Relaxed surfaces of HfW2O8 (P-31c)

Miller indices refer to the conventional cell with roughly a = 10.1 Å, c = 11.5 Å. A slab's termination, or an adsorbate's site, needn't be the most stable one. Unless it was free, the lattice is the bulk crystal's, which may come from another functional.

A (0001) slab (6 Hf, 48 O and 12 W atoms), relaxed in r2SCAN+rVV10:
66
Lattice="10.0411 0 0 -5.0205 8.6958 0 0 0 27.6083" pbc="T T F"
O 0.933 2.891 7.627
O -2.984 6.442 7.627
O 2.051 8.059 7.627
O 5.877 1.413 9.216
W 1.499 2.896 9.227
O 3.305 2.9 9.216
O 5.879 4.384 9.216
W -3.261 5.95 9.227
W 1.763 8.545 9.227
O 8.369 0.038 10.064
O 0.869 1.429 10.064
O 0.864 4.366 10.056
O -1.672 5.765 10.056
O 5.823 7.228 10.064
O 0.808 7.261 10.056
Hf 5.021 2.899 10.343
Hf 0 5.797 11.249
Hf 0 0 11.255
O 4.165 1.421 11.53
O 6.728 2.897 11.53
O 4.168 4.378 11.53
O 1.725 0.031 12.4
O 9.152 1.478 12.4
O -0.89 4.321 12.395
O 1.723 5.765 12.395
O 4.185 7.187 12.4
O -0.834 7.306 12.395
W 3.483 0.233 12.694
W 8.098 2.9 12.694
W 3.481 5.563 12.694
O 6.338 0.612 13.236
O 2.382 2.901 13.236
O 6.342 5.183 13.236
O 3.703 0.612 14.373
O 7.659 2.901 14.373
O 3.699 5.183 14.373
W 6.558 0.233 14.914
W 1.943 2.9 14.914
W 6.56 5.563 14.914
O 8.317 0.031 15.208
O 0.889 1.478 15.208
O 0.89 4.321 15.213
O -1.723 5.765 15.213
O 5.856 7.187 15.208
O 0.834 7.306 15.213
O 5.876 1.421 16.078
O 3.313 2.897 16.078
O 5.873 4.378 16.078
Hf 0 0 16.354
Hf 0 5.797 16.359
Hf 5.021 2.899 17.266
O 1.672 0.038 17.544
O 9.172 1.429 17.544
O 4.218 7.228 17.544
O -0.864 4.366 17.552
O 1.672 5.765 17.552
O -0.808 7.261 17.552
O 4.164 1.413 18.392
W -1.499 2.896 18.381
O 6.736 2.9 18.392
O 4.162 4.384 18.392
W 3.261 5.95 18.381
W -1.763 8.545 18.381
O -0.933 2.891 19.981
O 2.984 6.442 19.981
O -2.051 8.059 19.981
